Relaxed structures from a DFT study of Co on Hf's site in HfZrO4 (Pc)

They can include metastable forms and reference structures, such as a clean host or a free molecule. Learned potentials proposed many of the starting structures, and made any amorphous part.

A periodic cell (CoHf23O96Zr24, charge -1, net moment 4 μB), relaxed in HSE06:
144
Lattice="-5.2731 -10.1022 5.0861 -5.25 5.0511 -10.1482 5.2808 -5.0511 -10.1641" pbc="T T T"
Zr -0.132 -1.117 -17.836
O -1.398 -4.868 -16.49
O -1.377 0.193 -16.521
O -0.699 -2.186 -15.975
Hf -2.432 -6.225 -15.214
Hf 0.19 -3.857 -15.238
Hf -2.42 -1.175 -15.242
Co -4.938 -8.745 -15.114
O -1.174 -4.865 -13.957
O -3.804 -0.181 -13.96
O -1.173 0.175 -13.98
O -3.805 -5.225 -13.949
O -1.907 -7.229 -13.418
O -4.549 -2.872 -13.418
O 0.708 -2.86 -13.441
O -1.919 -2.18 -13.432
O -4.53 -7.909 -13.339
Zr -2.77 -8.918 -12.679
Zr -5.401 -6.239 -12.659
Zr -0.144 -6.239 -12.687
Zr -2.772 -3.86 -12.677
Zr 2.486 -3.889 -12.698
Zr -0.14 -1.183 -12.695
Zr -2.787 1.193 -12.686
O 3.711 -5.03 -11.558
O -4.027 -10.295 -11.407
O -1.397 -9.926 -11.4
O -4.04 -5.231 -11.396
O 1.161 -5.216 -11.415
O -1.43 -4.875 -11.406
O -4.037 -0.18 -11.409
O -1.406 0.182 -11.426
O -3.332 -7.916 -10.852
O -0.715 -7.255 -10.874
O 1.923 -2.868 -10.881
O -3.35 -2.85 -10.878
O -5.974 -2.199 -10.862
O -0.718 -2.197 -10.897
O -3.34 2.197 -10.876
O -5.962 -7.235 -10.836
Hf 2.822 -6.211 -10.166
Hf 0.169 -3.874 -10.151
Hf -2.447 -1.171 -10.154
Hf -2.436 -11.288 -10.137
Hf -5.063 -8.927 -10.145
Hf 0.192 -8.932 -10.148
Hf -2.445 -6.236 -10.136
Hf -5.084 -3.88 -10.13
Hf -5.076 1.18 -10.136
O 4.083 -4.834 -8.97
O -3.806 -10.279 -8.877
O -1.169 -9.941 -8.864
O -3.815 -5.23 -8.869
O 1.435 -5.235 -8.893
O -6.448 -4.882 -8.864
O -1.187 -4.883 -8.877
O -3.814 -0.177 -8.877
O -6.449 0.178 -8.871
O -1.184 0.174 -8.899
O 0.723 -2.868 -8.363
O -1.914 -2.194 -8.366
O -4.546 2.204 -8.35
O -1.909 -12.291 -8.322
O -4.545 -7.931 -8.325
O 0.721 -7.92 -8.349
O -7.184 -7.235 -8.328
O -1.915 -7.247 -8.336
O 3.355 -7.219 -8.347
O -4.548 -2.869 -8.337
O -7.187 -2.189 -8.323
Zr -0.13 -11.32 -7.591
Zr -2.769 -8.936 -7.589
Zr 2.494 -8.903 -7.611
Zr -5.415 -6.245 -7.592
Zr -0.142 -6.239 -7.606
Zr -8.08 -3.876 -7.559
Zr -2.778 -3.867 -7.598
Zr 2.506 -3.881 -7.648
Zr -5.417 -1.19 -7.594
Zr -0.147 -1.19 -7.622
Zr -2.785 1.196 -7.606
O -1.407 0.174 -6.36
O -4.049 -10.29 -6.334
O 1.219 -10.29 -6.328
O -1.408 -9.996 -6.316
O -9.324 -5.212 -6.302
O -4.038 -5.24 -6.324
O 1.234 -5.236 -6.343
O -6.672 -4.868 -6.32
O -1.405 -4.882 -6.333
O -4.048 -0.173 -6.337
O -3.339 -7.92 -5.791
O 1.916 -7.91 -5.802
O -0.721 -7.273 -5.812
O -5.985 -7.242 -5.788
O -3.351 -2.857 -5.809
O 1.929 -2.866 -5.801
O -8.592 -2.847 -5.769
O -5.972 -2.19 -5.783
O -0.716 -2.208 -5.835
O -3.335 2.184 -5.783
O -0.675 -12.424 -5.735
Hf -5.088 -8.924 -5.074
Hf 0.184 -8.936 -5.062
Hf -7.753 -6.198 -5.064
Hf -2.446 -6.232 -5.064
Hf -5.082 -3.877 -5.06
Hf 0.195 -3.864 -5.065
Hf -2.442 -1.178 -5.073
Hf -2.444 -11.327 -5.04
O -3.822 -10.287 -3.813
O -1.187 -9.93 -3.798
O -9.085 -5.193 -3.785
O -3.818 -5.229 -3.798
O -6.454 -4.873 -3.793
O -1.181 -4.896 -3.809
O -3.828 -0.191 -3.807
O -1.185 0.175 -3.847
O -4.562 -7.927 -3.266
O -7.2 -7.224 -3.255
O -1.924 -7.245 -3.269
O -4.562 -2.874 -3.263
O 0.704 -2.864 -3.269
O -1.917 -2.218 -3.317
O -1.942 -12.257 -3.219
Zr -2.784 -8.928 -2.533
Zr -5.422 -6.241 -2.523
Zr -0.154 -6.239 -2.525
Zr -2.779 -3.858 -2.523
Zr -0.161 -1.145 -2.485
O -4.048 -10.294 -1.261
O -1.425 -4.887 -1.256
O -1.423 -9.916 -1.245
O -4.055 -5.243 -1.245
O -3.353 -7.91 -0.735
O -5.99 -7.256 -0.72
O -3.367 -2.856 -0.732
O -0.733 -2.23 -0.723
Hf -2.46 -11.285 0.017
Hf -5.087 -8.937 -0.001
Hf -2.462 -6.24 0.02
O -3.834 -10.278 1.278
O -3.827 -5.229 1.289
O -4.559 -7.913 1.786

A periodic cell (CoHf23O96Zr24, charge -2, net moment 3 μB), relaxed in HSE06:
144
Lattice="-5.2731 -10.1022 5.0861 -5.25 5.0511 -10.1482 5.2808 -5.0511 -10.1641" pbc="T T T"
Zr -0.133 -1.131 -17.82
O -1.402 -4.872 -16.492
O -1.381 0.195 -16.499
O -0.702 -2.188 -15.961
Hf -2.452 -6.243 -15.231
Hf 0.191 -3.862 -15.234
Hf -2.422 -1.17 -15.233
Co -5.029 -8.866 -15.121
O -3.81 -5.223 -13.96
O -1.174 -4.861 -13.954
O -3.805 -0.173 -13.957
O -1.174 0.18 -13.966
O -1.906 -7.237 -13.433
O -4.547 -2.868 -13.413
O 0.705 -2.864 -13.434
O -1.921 -2.176 -13.423
O -4.514 -7.904 -13.297
Zr -2.802 -8.925 -12.694
Zr -5.401 -6.252 -12.674
Zr -0.149 -6.239 -12.69
Zr -2.774 -3.867 -12.686
Zr 2.497 -3.881 -12.684
Zr -0.137 -1.183 -12.692
Zr -2.782 1.197 -12.676
O 3.761 -4.984 -11.514
O -4.037 -10.291 -11.392
O -1.4 -9.921 -11.409
O -4.035 -5.235 -11.403
O 1.18 -5.223 -11.417
O -1.422 -4.873 -11.409
O -4.038 -0.188 -11.408
O -1.403 0.18 -11.422
O -0.708 -7.248 -10.871
O -3.343 -2.857 -10.874
O 1.904 -2.865 -10.881
O -5.968 -2.198 -10.874
O -0.717 -2.195 -10.889
O -3.319 -7.928 -10.822
O -5.964 -7.229 -10.836
O -3.327 2.169 -10.85
Hf 2.828 -6.211 -10.159
Hf 0.175 -3.875 -10.155
Hf -2.446 -1.173 -10.154
Hf -2.436 -11.278 -10.144
Hf -5.068 -8.921 -10.142
Hf 0.189 -8.94 -10.141
Hf -2.443 -6.237 -10.139
Hf -5.084 -3.881 -10.139
Hf -5.075 1.178 -10.131
O -3.816 -10.28 -8.875
O -1.178 -9.942 -8.867
O -3.816 -5.229 -8.875
O 1.421 -5.239 -8.894
O -6.443 -4.886 -8.873
O -1.193 -4.873 -8.88
O 4.032 -4.865 -8.912
O -3.812 -0.186 -8.876
O -6.44 0.171 -8.873
O -1.184 0.174 -8.899
O -1.93 -12.297 -8.356
O 3.353 -7.239 -8.354
O 0.717 -2.872 -8.356
O -1.913 -2.188 -8.359
O -4.556 -7.923 -8.324
O 0.71 -7.913 -8.345
O -7.191 -7.229 -8.324
O -1.917 -7.229 -8.328
O -4.545 -2.871 -8.341
O -7.168 -2.193 -8.348
O -4.56 2.175 -8.331
Zr -2.775 -8.925 -7.604
Zr 2.488 -8.911 -7.612
Zr -5.417 -6.234 -7.593
Zr -0.141 -6.229 -7.607
Zr -8.092 -3.858 -7.551
Zr -2.777 -3.865 -7.605
Zr 2.507 -3.882 -7.648
Zr -5.415 -1.19 -7.597
Zr -0.14 -1.184 -7.627
Zr -2.787 1.198 -7.607
Zr -0.157 -11.349 -7.539
O -1.407 0.176 -6.357
O -4.044 -10.282 -6.337
O 1.212 -10.249 -6.341
O -1.419 -9.895 -6.321
O -9.247 -5.283 -6.339
O -4.031 -5.233 -6.33
O 1.235 -5.224 -6.343
O -1.403 -4.862 -6.334
O -6.649 -4.846 -6.323
O -4.045 -0.177 -6.331
O -8.608 -2.791 -5.863
O -0.75 -12.288 -5.82
O -3.346 -7.901 -5.795
O 1.914 -7.892 -5.801
O -5.986 -7.239 -5.796
O -0.709 -7.232 -5.794
O -3.345 -2.853 -5.808
O 1.93 -2.857 -5.795
O -5.961 -2.182 -5.783
O -0.709 -2.196 -5.822
O -3.342 2.189 -5.789
Hf -2.418 -11.312 -5.072
Hf -5.083 -8.919 -5.073
Hf 0.176 -8.921 -5.072
Hf -7.751 -6.193 -5.071
Hf -2.445 -6.221 -5.068
Hf -5.082 -3.873 -5.066
Hf 0.197 -3.856 -5.064
Hf -2.44 -1.174 -5.069
O -3.832 -10.277 -3.811
O -1.191 -9.921 -3.804
O -3.82 -5.221 -3.802
O -6.462 -4.873 -3.803
O -1.183 -4.881 -3.807
O -3.823 -0.183 -3.802
O -1.185 0.18 -3.837
O -9.082 -5.275 -3.745
O -4.557 -7.916 -3.274
O -7.188 -7.24 -3.258
O -1.925 -7.237 -3.274
O -4.561 -2.868 -3.264
O 0.704 -2.861 -3.258
O -1.919 -2.205 -3.302
O -1.942 -12.26 -3.236
Zr -2.785 -8.928 -2.542
Zr -5.43 -6.235 -2.528
Zr -0.157 -6.236 -2.529
Zr -2.783 -3.852 -2.52
Zr -0.146 -1.137 -2.486
O -4.045 -10.288 -1.269
O -4.059 -5.239 -1.253
O -1.425 -4.882 -1.256
O -1.423 -9.909 -1.25
O -3.354 -7.904 -0.748
O -5.996 -7.253 -0.736
O -3.364 -2.855 -0.729
O -0.724 -2.221 -0.718
Hf -2.459 -11.273 0.017
Hf -5.087 -8.929 -0.007
Hf -2.463 -6.238 0.019
O -3.842 -10.266 1.259
O -3.807 -5.206 1.271
O -4.561 -7.9 1.755

A periodic cell (CoHf23O96Zr24, charge -2, net moment 3 μB), relaxed in HSE06:
144
Lattice="-5.2731 -10.1022 5.0861 -5.25 5.0511 -10.1482 5.2808 -5.0511 -10.1641" pbc="T T T"
Zr -0.134 -1.129 -17.814
O -1.403 -4.871 -16.485
O -1.382 0.197 -16.493
O -0.703 -2.187 -15.955
Hf -2.453 -6.242 -15.224
Hf 0.19 -3.861 -15.227
Hf -2.423 -1.169 -15.227
Co -5.03 -8.864 -15.114
O -3.811 -5.221 -13.953
O -3.806 -0.172 -13.95
O -1.175 0.181 -13.96
O -1.176 -4.859 -13.947
O -1.907 -7.235 -13.426
O -4.548 -2.866 -13.406
O 0.704 -2.863 -13.427
O -1.922 -2.174 -13.416
O -4.515 -7.903 -13.29
Zr -2.804 -8.923 -12.687
Zr -5.402 -6.25 -12.667
Zr -0.15 -6.237 -12.684
Zr -2.775 -3.866 -12.679
Zr 2.495 -3.879 -12.678
Zr -0.138 -1.181 -12.686
Zr -2.784 1.198 -12.669
O 3.76 -4.983 -11.508
O -4.039 -10.289 -11.385
O -1.401 -9.919 -11.403
O -4.036 -5.234 -11.397
O 1.179 -5.222 -11.41
O -1.423 -4.871 -11.403
O -4.039 -0.186 -11.402
O -1.404 0.182 -11.415
O -0.709 -7.246 -10.864
O -3.344 -2.856 -10.867
O 1.903 -2.863 -10.874
O -5.969 -2.197 -10.867
O -0.718 -2.193 -10.883
O -3.32 -7.927 -10.815
O -5.965 -7.227 -10.83
O -3.328 2.171 -10.843
Hf 2.826 -6.209 -10.152
Hf -2.438 -11.276 -10.137
Hf -5.069 -8.919 -10.136
Hf 0.188 -8.938 -10.134
Hf -2.444 -6.235 -10.133
Hf -5.086 -3.88 -10.132
Hf 0.174 -3.873 -10.148
Hf -2.447 -1.172 -10.147
Hf -5.076 1.179 -10.125
O -3.817 -10.279 -8.869
O -1.179 -9.94 -8.861
O -3.817 -5.228 -8.868
O 1.42 -5.237 -8.888
O -6.444 -4.884 -8.866
O -1.194 -4.872 -8.873
O 4.031 -4.863 -8.905
O -3.813 -0.184 -8.869
O -6.441 0.172 -8.866
O -1.185 0.176 -8.893
O -1.914 -2.186 -8.353
O -1.931 -12.295 -8.349
O -4.557 -7.922 -8.317
O 0.709 -7.911 -8.339
O -7.192 -7.227 -8.317
O -1.918 -7.227 -8.321
O 3.351 -7.237 -8.348
O -4.546 -2.87 -8.334
O 0.716 -2.871 -8.349
O -7.169 -2.191 -8.342
O -4.561 2.176 -8.324
Zr -2.776 -8.923 -7.597
Zr 2.487 -8.91 -7.605
Zr -5.418 -6.232 -7.587
Zr -0.142 -6.228 -7.6
Zr -2.778 -3.863 -7.599
Zr 2.506 -3.881 -7.641
Zr -5.417 -1.189 -7.59
Zr -0.141 -1.182 -7.621
Zr -2.788 1.2 -7.6
Zr -0.158 -11.347 -7.532
Zr -8.093 -3.857 -7.545
O -1.408 0.177 -6.351
O -4.045 -10.28 -6.331
O 1.211 -10.247 -6.335
O -1.42 -9.893 -6.315
O -9.248 -5.281 -6.332
O -4.032 -5.231 -6.324
O 1.234 -5.223 -6.336
O -1.404 -4.86 -6.327
O -6.65 -4.845 -6.316
O -4.046 -0.175 -6.324
O -8.609 -2.789 -5.856
O -0.751 -12.287 -5.814
O -3.347 -7.899 -5.788
O 1.913 -7.89 -5.794
O -5.988 -7.238 -5.789
O -0.71 -7.231 -5.788
O -3.346 -2.851 -5.801
O 1.929 -2.855 -5.788
O -5.962 -2.18 -5.776
O -0.71 -2.194 -5.815
O -3.343 2.191 -5.783
Hf -2.419 -11.31 -5.065
Hf -5.084 -8.917 -5.067
Hf 0.175 -8.92 -5.066
Hf -7.752 -6.192 -5.064
Hf -2.446 -6.22 -5.061
Hf -5.083 -3.871 -5.059
Hf 0.196 -3.854 -5.057
Hf -2.441 -1.172 -5.062
O -3.833 -10.275 -3.804
O -1.192 -9.919 -3.798
O -3.821 -5.219 -3.796
O -6.463 -4.871 -3.796
O -1.184 -4.879 -3.801
O -3.824 -0.182 -3.795
O -1.186 0.182 -3.83
O -9.083 -5.274 -3.739
O -4.558 -7.914 -3.268
O -7.189 -7.239 -3.251
O -1.926 -7.235 -3.267
O -4.562 -2.867 -3.257
O 0.703 -2.86 -3.251
O -1.92 -2.204 -3.295
O -1.943 -12.258 -3.229
Zr -2.786 -8.926 -2.536
Zr -5.431 -6.234 -2.522
Zr -0.158 -6.234 -2.523
Zr -2.784 -3.85 -2.513
Zr -0.147 -1.135 -2.479
O -4.046 -10.287 -1.262
O -1.424 -9.908 -1.243
O -4.061 -5.237 -1.246
O -1.426 -4.88 -1.249
O -3.355 -7.902 -0.741
O -5.997 -7.251 -0.729
O -3.365 -2.854 -0.723
O -0.725 -2.219 -0.711
Hf -2.46 -11.271 0.023
Hf -5.088 -8.927 0
Hf -2.464 -6.236 0.026
O -3.843 -10.264 1.266
O -3.808 -5.205 1.278
O -4.562 -7.898 1.762
